Relaxed structures: GaAs0.125P0.875/In0.125Al0.0625Ga0.8125As on GaAs(001)

Each layer is strained to the substrate's lattice, and an alloy is one quasirandom cell.

A superlattice of the two layers (Al2As28Ga43In3P20), relaxed in r2SCAN:
96
Lattice="7.9917 0 0 0 7.9917 0 0 0 33.154" pbc="T T T"
Ga 4.043 0.005 0.626
Ga -0.001 4.005 0.642
Ga 7.946 7.985 0.594
Ga 3.997 3.993 0.704
P 1.979 4.002 1.987
P 6.013 4.004 1.984
As 1.986 7.989 1.966
P 6.008 7.984 1.969
Ga 1.946 2.04 3.316
Ga 6.045 1.999 3.279
Ga 1.99 5.954 3.343
Ga 6.003 5.993 3.313
As 4.003 2.003 4.64
P 4.002 5.987 4.639
P 7.986 5.989 4.65
P 7.984 2.004 4.655
Ga 4.001 4.039 5.998
Ga 7.985 4 5.973
Ga 3.995 7.946 5.988
Ga 0 7.987 5.961
P 1.992 4.004 7.295
P 5.999 4.004 7.292
P 1.991 7.983 7.287
P 6.001 7.984 7.285
Ga 1.997 1.993 8.598
Ga 5.995 2 8.587
Ga 1.989 5.998 8.613
Ga 6.002 5.991 8.599
P 4.003 1.995 9.902
P 7.984 2 9.914
P 4.004 5.997 9.905
P 7.983 5.992 9.917
Ga 4.041 0.001 11.22
Ga 4 3.996 11.208
Ga 7.988 4.002 11.232
Ga 7.947 7.986 11.218
P 2.014 4.006 12.526
P 5.978 4 12.532
As 1.995 7.985 12.577
P 5.998 7.986 12.579
Ga 6.015 2.022 13.858
Ga 1.976 2.067 13.882
Ga 2.014 5.928 13.922
Ga 5.979 5.968 13.886
P 7.987 2.104 15.172
P 7.985 5.891 15.176
As 3.999 2.006 15.27
P 4.004 5.979 15.263
In 0.009 0.002 16.575
Ga 4.003 4.041 16.644
Ga 7.983 3.998 16.584
Ga 3.993 7.941 16.626
As 1.983 4.001 18.037
As 6.008 3.993 18.041
As 5.919 0.002 18.1
As 2.079 7.986 18.121
Al 2.01 2.015 19.483
Ga 5.978 2.009 19.488
Ga 1.999 5.976 19.494
Ga 5.993 5.982 19.457
As 3.993 2.008 20.914
As 7.99 1.996 20.895
As 4.019 5.98 20.878
As 7.968 5.995 20.882
Ga 4.016 4.011 22.3
Ga 7.965 4.007 22.307
Ga 4.016 7.972 22.302
Ga 7.969 7.979 22.312
As 5.975 3.994 23.749
As 2.008 4.08 23.655
As 2 7.902 23.676
As 5.989 0.002 23.769
In 2.019 2.007 25.183
Ga 5.973 2.012 25.19
Ga 2.017 5.978 25.163
Ga 5.979 5.98 25.177
As 0.006 5.912 26.548
As 7.899 2.088 26.648
As 3.996 5.996 26.632
As 4.086 1.99 26.731
Ga 4.008 4.017 28.09
Ga 7.978 4.027 28.089
Ga 4.02 7.966 28.111
In 7.979 7.967 28.114
As 2 3.998 29.505
As 5.991 4.024 29.522
As 2.099 0.001 29.604
As 5.903 7.975 29.642
Al 2.017 2.021 30.968
Ga 5.974 2.038 30.965
Ga 2.024 5.973 30.968
Ga 5.97 5.961 30.998
As 3.999 2.033 32.403
As 7.987 2.013 32.358
As 0.002 5.981 32.355
As 3.995 5.962 32.421
